Relaxed structures: amorphous SiO2/HfO2 with an oxide layer of 75% Ga and 25% Ho

Each slab has the added oxide between SiO2 below and HfO2 above. Learned potentials melted, quenched and relaxed it. DFT then relaxed only its middle, for up to 12 steps.

A slab (Ga6Hf24Ho2O108Si24), relaxed in r2SCAN:
164
Lattice="10.5 0 0 0 10.5 0 0 0 29" pbc="T T F"
O 8.34 2.939 5.285
O 9.342 5.638 5.525
O 2.795 9.296 5.715
O 0.24 7.899 5.849
O 4.373 0.968 5.873
O 0.444 3.66 5.883
Si 9.357 4.074 5.971
O 2.63 5.498 5.99
O 7.881 7.636 6.246
O 5.598 9.187 6.295
O 5.832 3.13 6.414
Si 9.432 7.019 6.392
Si 4.148 9.952 6.421
O 2.979 3.093 6.49
Si 1.805 4.212 6.615
O 5.072 6.774 6.583
Si 1.552 8.604 6.588
Si 4.413 2.364 6.722
Si 7.42 2.819 6.694
Si 6.339 7.835 6.86
Si 3.541 6.37 7.038
O 8.438 3.956 7.369
O 2.469 7.542 7.453
O 0.802 9.751 7.452
O 7.462 1.465 7.627
O 9.897 6.681 7.933
O 3.784 10.035 8.013
O 1.189 4.68 8.072
O 4.423 2.023 8.31
O 3.766 5.393 8.313
O 6.7 7.83 8.437
Si 0.62 0.262 8.691
O 9.77 1.144 8.678
O 1.883 1.278 8.691
Si 3.447 0.871 8.875
Si 0.252 5.694 8.933
Si 8.202 1.289 9.081
O 8.003 2.783 9.73
O 1.088 6.854 9.702
O 7.267 5.613 9.782
Si 6.524 7.066 9.849
O 9.715 4.838 9.937
Si 4.078 5.572 9.859
O 7.791 0.075 10.018
O 4.917 6.94 10.034
O 0.837 9.68 9.965
Si 8.169 4.318 10.259
O 3.742 0.861 10.458
Si 0.747 8.147 10.626
O 4.935 4.461 10.717
O 2.815 5.427 10.854
O 9.701 7.993 10.998
Ga 8.438 9.235 11.04
O 6.972 8.041 11.076
Si 3.746 1.694 11.848
O 7.543 3.988 11.796
Si 3.801 4.625 11.981
O 1.683 7.925 11.961
O 5.386 1.972 12.075
O 3.083 3.17 12.096
Si 6.344 3.207 12.578
O 2.715 0.803 12.738
O 4.128 8.518 12.705
O 8.408 9.681 12.832
Si 2.907 7.559 12.946
O 3.543 5.965 13.072
Ho 6.135 8.659 13.101
O 5.193 4.26 13.16
O 7.106 2.608 13.943
O 0.344 10.452 13.908
Si 1.746 0.831 14.043
O 6.015 0.02 14.103
O 6.305 6.798 14.21
Si 9.311 9.885 14.188
O 1.438 2.333 14.562
Ga 4.979 5.511 14.565
O 2.417 7.694 14.553
Si 6.979 1.083 14.712
O 8.52 0.62 14.962
O 2.699 0.119 15.133
O 9.157 8.517 15.064
O 3.362 4.915 15.5
Ga 2.128 6.284 15.725
Ho 7.897 6.802 15.676
Ga 2.099 3.478 15.779
O 8.618 4.73 15.849
Ga 7.215 3.516 15.942
O 0.888 4.95 15.925
O 5.951 4.859 16.033
O 6.412 1.763 16.093
O 4.955 8.404 16.16
Hf 3.159 9.149 16.233
Ga 10.015 4.833 17.106
O 1.989 7.519 17.099
O 1.966 2.633 17.413
O 9.709 6.664 17.669
O 6.991 6.819 17.662
O 1.661 10.095 17.697
O 9.816 3.133 17.841
O 7.067 3.3 17.843
O 4.224 10.215 17.781
O 4.524 3.203 17.948
O 6.788 10.154 17.868
O 9.682 10.171 17.925
O 4.427 6.616 18.035
Hf 5.751 1.451 18.139
Hf 5.642 8.436 18.123
Hf 0.362 8.461 18.148
Hf 0.45 1.383 18.17
Hf 5.633 4.961 18.163
O 1.941 4.965 18.997
Hf 2.981 3.229 19.256
Hf 8.398 3.264 19.401
Hf 2.972 6.591 19.393
Hf 8.304 6.656 19.367
Hf 2.994 10.194 19.412
Hf 8.197 10.168 19.361
O 1.807 1.437 19.621
O 7.14 1.479 19.576
O 7.055 5.033 19.592
O 1.798 8.337 19.56
O 7.143 8.391 19.627
O 4.378 1.347 19.779
O 9.645 1.465 19.796
O 9.548 4.955 19.829
O 9.647 8.367 19.784
O 4.369 8.534 19.792
O 4.33 4.883 19.871
O 3.211 3.179 21.486
O 8.463 3.179 21.476
O 3.213 6.678 21.487
O 8.464 6.678 21.476
O 3.211 10.181 21.487
O 8.462 10.18 21.477
O 0.49 3.176 21.677
O 5.737 3.175 21.681
O 0.491 6.676 21.675
O 5.738 6.674 21.68
O 0.489 10.174 21.678
O 5.737 10.175 21.681
Hf 4.624 1.425 21.973
Hf 9.877 1.425 21.961
Hf 4.624 4.924 21.973
Hf 9.876 4.925 21.961
Hf 4.626 8.424 21.972
Hf 9.877 8.425 21.961
Hf 1.959 3.174 23.069
Hf 7.214 3.174 23.063
Hf 1.959 6.674 23.069
Hf 7.213 6.673 23.062
Hf 1.96 10.174 23.069
Hf 7.213 10.173 23.063
O 3.254 1.428 23.446
O 8.507 1.427 23.433
O 3.254 4.925 23.445
O 8.506 4.927 23.432
O 3.254 8.427 23.443
O 8.506 8.426 23.431
O 0.813 1.425 23.489
O 6.067 1.424 23.494
O 0.812 4.926 23.491
O 6.066 4.924 23.494
O 0.812 8.423 23.491
O 6.066 8.424 23.494

A slab (Ga6Hf24Ho2O108Si24), relaxed in r2SCAN:
164
Lattice="10.5 0 0 0 10.5 0 0 0 28" pbc="T T F"
O 6.88 1.986 5.03
O 9.453 3.037 5.02
O 0.9 5.006 5.124
O 8.8 5.603 5.245
O 7.811 8.13 5.265
O 8.746 0.333 5.403
O 3.539 5.602 5.421
O 6.226 5.941 5.524
Si 8.409 1.913 5.606
Si 9.922 4.499 5.64
O 1.839 7.519 5.634
O 4.389 0.881 5.683
O 4.967 3.49 5.729
Si 2.026 5.938 5.887
Si 7.684 6.596 5.867
O 2.057 10.131 5.935
Si 5.539 1.998 5.953
Si 4.941 5.082 6.04
O 10.185 8.838 5.953
Si 8.664 9.329 6.014
Si 1.22 8.806 6.377
Si 3.386 0.126 6.724
O 8.416 2.32 7.177
O 10.035 4.465 7.269
O 3.985 9.291 7.41
O 5.978 1.661 7.499
O 1.813 5.718 7.488
O 7.998 6.759 7.481
O 8.048 9.364 7.534
O 4.933 5.23 7.643
O 3.024 1.074 7.968
O 1.264 8.725 7.998
O 1.68 3.224 8.066
Si 0.859 4.606 8.183
O 5.887 7.891 8.192
Si 7.259 2.281 8.293
Si 7.469 8.053 8.333
Si 4.512 8.521 8.711
Si 2.815 2.393 8.854
O 6.756 3.71 8.872
Si 5.277 4.393 8.971
O 4.158 3.242 9.129
O 3.228 7.736 9.288
O 7.804 1.334 9.495
Si 1.762 8.468 9.496
O 0.562 4.937 9.73
O 7.828 7.79 9.876
O 4.919 9.494 9.971
O 5.266 5.425 10.212
O 2.314 1.939 10.306
O 1.711 9.879 10.293
O 0.918 7.416 10.37
O 10.29 1.321 10.464
Si 8.766 0.854 10.705
Si 1.289 0.842 10.896
Si 1.186 5.897 10.888
O 2.776 5.584 11.044
O 8.929 9.758 10.955
Si 7.965 8.522 11.299
Si 4.307 5.954 11.399
Si 4.992 9.087 11.546
O 4.46 7.55 11.711
O 6.579 9.058 11.935
O 8.052 1.372 12.051
O 0.517 5.697 12.327
O 8.546 7.512 12.429
O 1.441 0.907 12.494
O 4.254 10.107 12.513
O 4.784 5.25 12.79
Ga 2.982 0.53 13.375
Si 7.849 1.291 13.638
O 7.72 2.893 14.018
Si 8.958 7.455 13.976
O 6.462 0.665 14.207
Ga 4.284 6.227 14.212
Hf 0.855 5.609 14.27
O 2.506 6.842 14.316
O 10.286 8.298 14.277
O 9.114 0.585 14.418
O 1.378 3.794 14.473
O 2.093 9.803 14.471
O 3.561 1.861 14.577
O 9.28 5.962 14.626
O 4.867 7.876 14.82
O 7.782 7.877 15.047
Ho 5.479 2.963 15.111
Hf 0.139 10.034 15.242
Ga 2.047 2.473 15.509
O 4.209 4.91 15.501
Ho 6.262 9.444 15.513
Hf 3.041 8.46 15.607
Ga 8.388 3.119 15.675
O 7.12 4.546 16.124
O 1.195 1.013 16.228
O 1.221 5.878 16.371
O 7.065 2.147 16.523
Hf 7.998 6.269 16.451
O 9.847 3.491 16.595
O 4.302 9.811 16.576
Ga 2.844 5.029 16.727
O 1.267 8.845 16.677
O 4.907 3.163 17.237
O 2.253 3.29 17.179
O 6.417 7.024 17.317
O 9.723 10.294 17.276
O 3.195 7.303 17.392
O 9.55 7.095 17.549
O 6.747 10.249 17.583
Hf 1.033 7.045 17.999
Hf 1.248 0.101 18.087
Hf 6.813 3.365 18.156
Hf 4.895 10.412 18.417
O 3.082 0.976 18.48
Hf 10.014 3.505 18.537
O 8.336 5.024 18.484
O 3.343 5.112 18.547
Hf 4.806 6.707 18.526
Hf 3.671 3.033 18.695
Hf 8.39 10.466 18.684
O 8.358 2.171 18.791
O 0.511 1.726 19.059
O 5.606 1.79 19.138
O 5.81 5.021 19.141
O 0.533 5.241 19.078
O 0.913 8.785 19.127
Ga 8.55 6.883 19.176
O 5.213 8.613 19.162
O 8.125 8.631 19.348
O 4.444 3.417 20.731
O 9.694 3.413 20.722
O 4.444 6.918 20.73
O 9.692 6.916 20.723
O 4.446 10.42 20.73
O 9.695 10.417 20.727
O 1.724 3.419 20.918
O 6.973 3.42 20.924
O 1.724 6.917 20.922
O 6.974 6.921 20.93
O 1.725 10.416 20.921
O 6.975 10.422 20.925
Hf 0.61 1.667 21.203
Hf 5.859 1.67 21.213
Hf 0.612 5.166 21.204
Hf 5.862 5.17 21.214
Hf 0.612 8.667 21.206
Hf 5.862 8.671 21.212
Hf 3.195 3.417 22.313
Hf 8.449 3.417 22.311
Hf 3.198 6.916 22.314
Hf 8.451 6.918 22.314
Hf 3.197 10.417 22.313
Hf 8.449 10.419 22.313
O 2.052 1.67 22.729
O 4.495 1.667 22.69
O 7.304 1.671 22.738
O 9.747 1.668 22.683
O 2.053 5.167 22.735
O 4.496 5.169 22.689
O 7.306 5.168 22.74
O 9.747 5.165 22.679
O 2.053 8.668 22.736
O 4.495 8.667 22.686
O 7.306 8.674 22.74
O 9.748 8.662 22.682

A slab (Ga6Hf24Ho2O108Si24), relaxed in r2SCAN:
164
Lattice="10.5 0 0 0 10.5 0 0 0 29" pbc="T T F"
O 8.882 0.385 5.102
O 0.942 1.291 5.196
O 3.593 0.827 5.329
O 0.524 9.231 5.325
O 6.196 0.616 5.415
O 0.556 6.672 5.556
Si 10.387 0.167 5.682
O 2.601 3.229 5.837
Si 7.65 1.052 5.948
Si 2.325 1.642 5.938
O 7.774 2.646 5.895
O 9.667 4.363 6.053
O 2.803 8.039 6.061
O 5.389 7.23 6.244
Si 1.197 8.036 6.177
Si 4.857 0.524 6.313
O 7.023 5.058 6.318
O 4.294 5.002 6.649
Si 0.125 5.529 6.623
Si 8.195 3.984 6.674
Si 5.708 5.776 6.906
Si 4.173 8.086 6.922
O 4.696 9.592 7.014
Si 2.924 4.26 7.053
O 10.269 0.291 7.292
O 1.544 5.079 7.283
O 7.701 0.554 7.5
O 2.305 1.253 7.541
O 4.858 1.587 7.571
O 9.619 6.216 7.717
O 0.794 8.129 7.775
O 8.791 8.791 8.197
Si 8.999 10.402 8.202
O 8.339 3.732 8.271
Si 3.509 1.893 8.448
O 3.883 7.493 8.415
O 3.242 3.494 8.458
O 5.988 5.991 8.493
Si 9.894 7.629 8.453
O 9.068 1.078 9.411
Si 5.1 6.989 9.397
Si 8.484 2.636 9.584
O 3.535 1.273 9.922
O 6.093 8.18 9.915
O 10.11 7.514 10.029
O 1.36 2.581 10.234
O 0.882 5.216 10.254
O 7.183 2.439 10.606
O 9.425 3.513 10.583
O 4.41 6.373 10.73
O 6.022 0.163 10.841
Si 0.526 3.764 10.909
Si 0.609 6.641 10.957
Si 2.528 1.831 11.09
O 2.011 7.4 11.172
Si 5.742 9.123 11.188
O 4.177 8.876 11.509
Si 6.663 1.359 11.708
Si 3.535 7.38 11.672
O 1.851 0.632 11.916
O 3.315 2.901 11.991
O 10.309 6.513 12.361
O 0.583 3.823 12.486
O 6.662 8.759 12.496
O 7.867 0.626 12.672
O 5.787 1.869 12.965
Ho 9.235 4.586 13.165
O 3.725 7.014 13.232
Si 7.68 9.608 13.425
Ga 4.17 2.613 13.521
O 9.145 9.017 13.543
Ga 1.94 0.191 13.62
O 1.812 8.826 13.567
O 7.182 3.964 13.823
Hf 0.06 7.636 14.102
Si 2.862 7.794 14.38
O 3.255 1.284 14.47
O 9.584 2.977 14.574
Ho 7.775 1.797 14.719
O 4.519 4.061 14.673
O 9.456 6.039 14.73
O 7.046 10.031 14.911
Si 6.124 4.274 14.997
O 1.761 6.782 14.961
O 1.042 0.343 15.23
O 3.695 8.696 15.414
O 6.405 5.693 15.704
O 6.418 2.937 15.989
O 10.087 8.249 15.967
Ga 10.194 10.046 16.242
O 9.21 1.131 16.38
Hf 10.26 3.069 16.409
Hf 2.787 0.874 16.46
Ga 9.097 6.355 16.457
Ga 6.136 9.859 16.627
O 1.252 4.444 16.69
O 4.721 0.505 16.875
O 8.783 4.46 16.925
Hf 3.22 4.568 16.961
O 3.912 6.439 17.032
O 3.667 2.646 17.092
O 7.815 7.464 17.21
O 1.235 1.887 17.343
Ga 3.541 8.271 17.269
O 2.132 9.597 17.373
Hf 5.984 6.349 17.521
O 5.431 8.41 17.535
O 7.004 0.751 17.572
Hf 5.609 2.376 17.762
O 5.3 4.429 17.861
O 9.819 9.727 18.136
O 9.888 6.259 18.261
O 9.673 2.661 18.484
Hf 8.597 0.883 18.816
Hf 8.831 4.455 18.993
O 2.746 4.603 18.985
Hf 8.827 8.018 18.956
O 2.799 7.823 19.073
O 2.719 0.915 19.233
O 7.216 2.747 19.192
O 7.273 6.033 19.229
Hf 1.311 9.693 19.224
Hf 1.16 2.453 19.306
Hf 1.248 6.15 19.276
O 7.575 9.584 19.445
O 0.2 0.813 19.845
O 0.266 4.438 19.779
O 0.295 7.965 19.758
O 4.786 2.617 20.246
O 4.778 6.166 20.393
O 4.787 9.648 20.422
O 8.19 1.022 20.896
Hf 3.813 4.405 20.93
O 8.237 7.73 20.921
Hf 3.793 0.878 20.974
O 2.349 2.725 21.028
O 8.191 4.379 20.951
O 2.308 6.139 21.031
Hf 3.817 7.909 20.984
O 2.337 9.599 21.043
Hf 6.711 2.646 21.285
Hf 6.71 6.149 21.284
Hf 6.711 9.646 21.288
O 5.821 0.896 21.91
O 10.296 2.637 21.941
O 5.822 4.397 21.903
O 10.295 6.142 21.944
O 5.82 7.896 21.911
O 10.295 9.64 21.953
Hf 9.234 4.395 22.645
Hf 9.233 0.894 22.657
Hf 9.233 7.895 22.653
O 2.873 0.892 22.83
O 2.875 4.396 22.829
O 2.877 7.895 22.841
Hf 1.546 2.642 22.878
Hf 1.548 6.143 22.88
Hf 1.548 9.64 22.883
O 8.019 2.644 23.004
O 8.017 6.139 23
O 8.016 9.64 23.01
O 0.507 0.895 23.726
O 0.508 4.39 23.717
O 0.506 7.889 23.725

A slab (Ga6Hf24Ho2O108Si24), relaxed in r2SCAN:
164
Lattice="10.5 0 0 0 10.5 0 0 0 29" pbc="T T F"
O 8.595 2.858 5.367
O 0.786 3.398 5.543
O 10.207 0.818 5.631
O 5.875 2.416 5.688
O 2.65 5.409 5.705
O 3.262 2.797 5.842
O 3.583 8.041 5.915
O 1.741 9.798 5.907
Si 10.053 2.413 5.969
O 4.184 0.282 6.127
Si 2.167 3.931 6.246
Si 7.246 3.088 6.268
O 9.866 8.601 6.325
Si 4.482 1.883 6.372
Si 0.245 10.005 6.441
O 5.073 6.066 6.479
Si 3.532 6.531 6.519
O 7.477 7.368 6.517
Si 3.209 9.513 6.503
O 7.181 4.684 6.551
Si 6.567 6.095 7.054
Si 8.673 8.107 7.349
O 10.048 2.59 7.579
O 7.49 2.323 7.677
O 2.063 4.099 7.881
O 4.572 2.184 7.961
O 2.935 6.519 8.04
O 0.291 10.341 8.031
O 3.147 9.309 8.105
O 8.343 9.506 8.144
Si 8.811 2.454 8.599
O 8.938 7.068 8.618
O 6.499 6.269 8.675
Si 2.335 5.307 8.951
Si 9.527 10.202 9.041
Si 4.48 1.548 9.438
O 8.94 1.121 9.461
Si 3.536 9.264 9.638
Si 7.681 6.795 9.667
O 4.62 10.451 9.691
O 8.518 3.539 9.756
O 3.044 2.137 9.934
O 1.101 5.563 9.936
O 3.678 5.206 9.975
O 4.098 7.863 10.181
O 5.716 1.981 10.373
O 2.26 9.612 10.497
O 10.178 9.739 10.468
O 7.083 8.026 10.586
O 8.064 5.722 10.781
Si 3.934 6.471 11.006
Si 7.938 4.148 11.148
Si 1.021 10.159 11.331
Si 2.506 2.394 11.444
O 6.36 3.925 11.639
Si 1.354 5.375 11.571
O 1.386 1.231 11.694
O 1.784 3.8 11.755
Si 5.558 2.524 11.88
O 2.623 6.357 11.96
O 5.278 6.546 11.952
Si 6.466 7.707 12.078
O 3.955 2.362 12.278
O 0.063 5.806 12.356
O 8.758 3.862 12.493
O 0.999 9.375 12.703
O 7.637 7.043 13.009
O 6.326 1.722 13.102
O 6.062 8.936 13.09
Hf 9.055 5.591 13.65
Ga 0.033 8.847 14.039
O 7.141 4.471 14.429
Ga 5.495 5.188 14.441
O 8.797 9.467 14.389
Ga 7.267 2.662 14.47
O 4.082 4.187 14.451
Ho 5.279 0.114 14.565
O 10.451 7.133 14.579
Ga 7.295 8.185 14.601
O 5.358 6.882 15.039
O 3.346 0.854 15.141
O 9.921 4.537 15.084
O 8.875 2.068 15.398
O 8.041 6.694 15.449
O 3.893 8.917 15.595
O 0.576 9.767 15.624
O 6.116 1.921 15.738
Ho 3.216 2.941 15.855
Si 10.011 3.202 15.911
O 6.727 9.507 15.875
O 0.963 2.502 15.953
Ga 9.584 7.2 16.204
Si 4.357 7.466 16.168
Hf 9.065 10.432 16.19
Hf 2.409 10.064 16.402
O 3.097 6.607 16.657
O 8.906 8.675 17.261
O 4.648 3.55 17.527
O 9.845 3.612 17.519
O 2.604 1.177 17.575
O 0.192 6.857 17.587
O 5.243 7.717 17.561
O 10.341 0.669 17.685
O 2.107 4.086 17.714
Ga 1.71 5.904 17.687
O 5.15 0.364 17.812
O 7.747 0.568 17.787
Hf 6.123 2.192 17.82
Hf 6.504 9.334 18.017
Hf 1.009 2.344 18.212
O 2.877 9.214 18.336
O 8.05 6.039 18.76
O 7.475 3.052 18.892
Hf 8.899 4.328 19.249
Hf 9.332 7.488 19.222
Hf 9.172 0.283 19.331
Hf 3.695 0.529 19.267
Hf 3.685 4.084 19.264
O 2.58 6.012 19.299
Hf 3.983 7.457 19.272
O 7.832 9.111 19.501
O 5.034 2.168 19.68
O 2.475 2.357 19.662
O 5.01 5.729 19.726
O 10.159 2.217 19.757
O 10.347 5.749 19.835
O 5.074 9.244 19.752
O 10.412 9.276 19.759
O 3.905 0.508 21.392
O 9.156 0.513 21.387
O 3.902 4.011 21.39
O 9.15 4.013 21.388
O 3.904 7.511 21.393
O 9.153 7.505 21.39
O 1.181 0.506 21.588
O 6.433 0.508 21.579
O 1.179 4.008 21.593
O 6.429 4.008 21.58
O 1.181 7.502 21.591
O 6.431 7.508 21.581
Hf 0.067 2.257 21.874
Hf 5.315 2.257 21.871
Hf 0.065 5.755 21.88
Hf 5.315 5.758 21.87
Hf 0.068 9.255 21.873
Hf 5.314 9.258 21.874
Hf 2.652 0.505 22.978
Hf 7.902 0.508 22.97
Hf 2.653 4.005 22.979
Hf 7.899 4.007 22.971
Hf 2.652 7.504 22.98
Hf 7.9 7.506 22.972
O 3.946 2.257 23.344
O 9.193 2.26 23.343
O 3.948 5.758 23.347
O 3.946 9.26 23.35
O 9.194 9.26 23.34
O 1.504 2.256 23.404
O 6.752 2.257 23.397
O 1.506 5.755 23.411
O 6.753 5.758 23.396
O 9.194 5.756 23.352
O 1.504 9.254 23.403
O 6.754 9.258 23.398

A slab (Ga6Hf24Ho2O108Si24), relaxed in r2SCAN:
164
Lattice="10.5 0 0 0 10.5 0 0 0 28" pbc="T T F"
O 2.804 2.815 5.031
O 8.186 3.61 5.013
O 4.209 0.537 5.242
O 5.684 2.677 5.179
O 9.304 6.249 5.269
O 7.726 0.898 5.396
O 0.268 4.088 5.352
O 0.856 7.983 5.454
Si 4.201 2.12 5.604
Si 7.235 2.443 5.687
Si 9.264 4.665 5.686
O 8.827 8.846 5.695
O 6.186 9.282 5.675
O 3.549 8.567 5.762
Si 1.425 3.113 5.923
Si 9.853 7.605 6.005
Si 4.667 9.713 6.063
Si 7.643 9.903 6.088
O 0.707 1.694 6.317
Si 2.077 8.446 6.438
O 1.689 9.894 7.042
O 4.124 2.274 7.21
O 8.797 4.752 7.24
O 7.365 2.613 7.309
O 1.978 3.761 7.308
Si 0.971 0.713 7.6
O 10.065 7.369 7.632
O 2.145 7.383 7.67
O 4.688 10.034 7.651
O 7.71 10.076 7.699
Si 2.926 2.761 8.177
Si 7.881 3.848 8.227
O 10.11 0.345 8.362
O 1.993 1.491 8.607
Si 0.854 7.152 8.635
O 0.599 5.54 8.841
Si 8.744 10.238 8.927
O 9.188 3.329 9.072
Si 4.911 9.889 9.237
O 6.976 4.6 9.345
O 5.822 8.53 9.387
O 3.437 3.449 9.539
O 8.601 8.696 9.537
Si 10.218 4.466 9.632
O 5.813 0.571 9.871
O 8.309 0.721 10.132
O 1.265 7.683 10.097
Si 7.173 8.271 10.204
O 3.6 9.886 10.19
O 0.774 3.533 10.37
O 9.237 5.356 10.616
Si 7.599 5.265 10.73
O 7.113 6.798 10.784
Si 6.957 0.537 11.017
O 2.622 5.49 11.033
Si 3.41 4.047 11.065
Si 2.168 6.999 11.326
O 7.178 9.337 11.507
O 4.877 4.034 11.637
O 3.547 7.803 11.606
Si 3.515 9.429 11.781
Si 0.858 3.105 11.901
O 0.139 1.696 12.12
O 6.719 1.462 12.24
O 2.48 3.163 12.18
O 7.445 4.57 12.188
O 2.094 9.743 12.508
O 1.206 7.253 12.617
O 4.708 10.049 12.641
O 10.047 9.402 12.834
O 0.273 4.264 12.909
Ga 8.403 8.684 12.927
Ga 9.033 4.853 13.177
Si 0.991 8.769 13.229
Ho 5.874 3.145 13.28
O 8.413 6.953 13.469
Ga 10.047 1.635 13.797
O 8.583 2.873 13.894
O 7.541 9.906 14.058
Ga 5.618 10.194 14.202
O 4.152 3.855 14.5
O 1.062 2.104 14.816
Hf 2.247 3.775 14.76
O 1.173 8.701 14.838
O 5.715 1.354 15.034
O 8.861 5.099 15.006
O 5.483 8.689 15.227
O 9.373 0.821 15.297
Ga 8.488 6.838 15.393
O 1.349 5.37 15.453
Si 8.383 10.062 15.466
Ga 8.68 3.397 15.62
O 9.099 8.604 15.579
O 7.228 3.35 16.736
O 7.142 6.659 16.718
Hf 0.562 8.512 16.695
O 7.353 10.273 16.708
O 2.107 3.358 16.837
Ho 0.734 1.417 17.012
O 9.884 3.343 17.037
O 9.791 6.668 16.987
Hf 5.882 1.523 17.08
O 4.644 6.611 17.146
Hf 5.709 8.41 17.103
O 4.79 3.257 17.21
Hf 0.776 5.119 17.327
O 1.968 9.858 17.306
O 9.948 10.13 17.335
O 4.805 10.303 17.258
Hf 5.906 4.974 17.419
O 1.705 7.089 17.648
O 7.338 1.509 18.563
Hf 3.267 3.192 18.587
Hf 8.529 6.799 18.624
O 7.251 8.487 18.58
Hf 3.347 10.391 18.641
O 2.13 1.546 18.703
Hf 8.557 3.198 18.67
Hf 3.32 6.615 18.678
Hf 8.514 10.208 18.652
O 2.14 4.912 18.835
O 7.328 4.993 18.79
O 4.276 8.465 19.008
O 4.63 1.53 19.084
O 9.801 1.563 19.1
O 4.656 4.982 19.097
O 9.852 5.009 19.07
O 9.766 8.397 19.15
O 3.403 3.232 20.751
O 8.654 3.24 20.754
O 3.408 6.738 20.75
O 8.656 6.736 20.756
O 3.406 10.243 20.755
O 8.658 10.236 20.755
O 5.932 3.235 20.948
O 0.684 6.735 20.944
O 5.936 10.237 20.946
O 0.682 3.237 20.951
O 5.934 6.738 20.952
O 0.684 10.236 20.953
Hf 4.817 1.485 21.238
Hf 10.07 1.486 21.239
Hf 4.821 4.986 21.234
Hf 10.068 4.987 21.239
Hf 4.822 8.488 21.236
Hf 10.07 8.485 21.239
Hf 2.155 3.235 22.338
Hf 7.403 3.235 22.338
Hf 2.156 6.735 22.334
Hf 7.406 6.736 22.342
Hf 2.156 10.236 22.34
Hf 7.405 10.236 22.338
O 3.449 1.488 22.714
O 8.697 1.489 22.709
O 3.45 4.985 22.704
O 8.699 4.988 22.714
O 3.45 8.488 22.706
O 8.7 8.486 22.712
O 1.007 1.487 22.766
O 6.256 1.486 22.765
O 1.009 4.989 22.764
O 6.258 4.986 22.763
O 1.009 8.483 22.765
O 6.259 8.49 22.766

A slab (Ga6Hf24Ho2O108Si24), relaxed in r2SCAN:
164
Lattice="10.5 0 0 0 10.5 0 0 0 29" pbc="T T F"
O 7.322 1.73 5.394
O 6.641 9.567 5.474
O 9.236 10.458 5.503
O 0.609 8.67 5.619
O 7.77 4.581 5.712
O 7.495 7.1 5.66
Si 7.697 0.242 5.946
O 1.306 0.767 5.862
O 10.034 6.24 5.925
O 2.22 6.694 6.119
O 4.83 7.526 6.062
Si 6.352 8.117 6.206
Si 0.179 10.134 6.157
O 3.028 2.708 6.333
Si 7.357 3.101 6.301
Si 8.454 5.959 6.302
O 4.219 4.967 6.422
Si 0.727 7.261 6.42
Si 3.73 6.478 6.686
O 5.844 3.1 6.918
Si 1.938 1.7 7.035
Si 4.263 3.494 7.089
O 8.655 2.882 7.229
O 7.672 0.173 7.58
O 0.671 2.4 7.835
O 6.643 8.289 7.789
O 0.143 10.117 7.787
O 8.443 6.073 7.935
O 0.541 7.594 8.02
O 2.887 0.908 8.121
O 3.634 6.554 8.284
Si 9.725 2.888 8.417
Si 7.491 9.409 8.589
O 3.903 3.24 8.681
Si 0.024 8.908 8.868
O 10.012 4.357 9.051
O 8.895 8.778 9.108
Si 3.282 1.851 9.374
Si 8.846 5.407 9.366
O 9.7 1.748 9.634
O 6.61 9.965 9.809
O 7.585 4.495 9.859
Si 3.202 6.877 9.859
O 0.625 9.835 10.101
O 4.489 1.151 10.166
O 1.9 1.82 10.244
O 1.605 6.913 10.319
O 3.869 8.281 10.343
Si 0.475 0.986 10.392
O 9.517 6.346 10.498
Si 5.951 0.679 10.618
O 3.809 5.664 10.749
O 6.891 1.966 10.753
Si 7.143 3.555 11.127
Si 0.374 6.654 11.385
O 5.7 4.112 11.591
Ga 4.999 8.391 11.736
Si 4.937 5.495 11.888
O 5.871 6.836 11.948
O 0.14 1.105 11.969
O 5.587 10.265 11.977
O 8.188 3.648 12.308
O 0.007 7.899 12.312
O 0.789 5.437 12.412
O 3.068 1.463 12.899
O 8.6 10.067 12.891
Ga 4.268 0.242 13.167
Si 9.81 0.58 13.223
O 4.223 5.277 13.329
O 4.107 8.779 13.43
Ga 9.439 8.562 13.592
Si 1.11 5.337 13.992
O 9.57 1.804 14.284
Ga 2.88 2.49 14.332
O 0.186 10.067 14.28
Ho 8.407 3.786 14.362
O 2.15 4.153 14.399
O 1.54 6.735 14.673
Si 4.802 4.739 14.752
O 6.38 5.178 14.777
O 8.552 7.489 14.755
O 4.625 3.066 14.888
O 10.374 4.656 14.856
O 4.845 0.094 14.957
Si 4.503 8.96 15.022
O 1.74 1.916 15.694
O 5.671 8.105 15.726
O 7.476 2.481 15.845
Hf 7.264 6.695 15.949
Hf 10.406 0.764 15.987
O 3.992 5.403 15.974
Ga 0.959 3.63 16.089
O 3.26 8.739 16.064
Ga 2.017 7.291 16.309
Ho 5.673 1.671 16.416
O 8.312 5.032 16.406
O 8.909 10.03 16.415
O 10.043 2.651 16.991
Hf 8.235 3.419 17.494
O 5.684 3.701 17.507
O 1.808 4.394 17.526
O 0.529 7.345 17.466
O 0.679 10.193 17.592
O 5.645 10.194 17.636
O 5.603 6.55 17.837
Hf 9.498 8.814 17.819
O 3.004 6.96 17.921
O 8.032 7.348 17.861
Hf 4.6 8.47 17.937
Hf 4.008 5.033 17.951
O 7.26 1.848 18.515
O 3.72 3.114 18.902
O 3.229 9.471 18.982
O 7.696 4.592 19.131
O 8.53 9.755 19.232
Hf 1.349 6.603 19.306
Hf 6.718 10.441 19.345
Hf 5.887 3.19 19.444
Hf 1.804 3.488 19.432
Hf 6.914 6.431 19.364
Hf 1.518 10.219 19.402
O 2.798 5.291 19.733
O 5.784 8.478 19.705
O 0.934 1.628 19.751
O 0.264 5.01 19.838
O 0.445 8.507 19.836
O 5.356 5.136 19.916
O 5.357 1.354 20.028
O 1.494 3.277 21.549
O 6.743 3.282 21.543
O 1.496 6.783 21.548
O 6.744 6.779 21.541
O 6.745 10.279 21.542
O 1.496 10.279 21.553
O 4.213 3.28 21.734
O 9.468 3.281 21.742
O 4.218 6.781 21.742
O 9.466 6.783 21.737
O 4.217 10.283 21.735
O 9.47 10.28 21.743
Hf 0.085 1.531 22.034
Hf 5.333 1.532 22.022
Hf 0.081 5.033 22.028
Hf 5.331 5.03 22.024
Hf 0.085 8.53 22.033
Hf 5.334 8.532 22.022
Hf 2.747 3.279 23.132
Hf 7.994 3.28 23.129
Hf 2.747 6.78 23.133
Hf 7.994 6.78 23.127
Hf 2.752 10.28 23.134
Hf 7.997 10.279 23.129
O 1.453 1.531 23.51
O 6.701 1.533 23.496
O 1.449 5.034 23.501
O 6.697 5.031 23.499
O 1.455 8.529 23.508
O 6.702 8.531 23.497
O 3.897 1.53 23.551
O 9.142 1.53 23.555
O 3.892 5.026 23.553
O 9.139 5.033 23.552
O 3.898 8.533 23.552
O 9.143 8.528 23.555
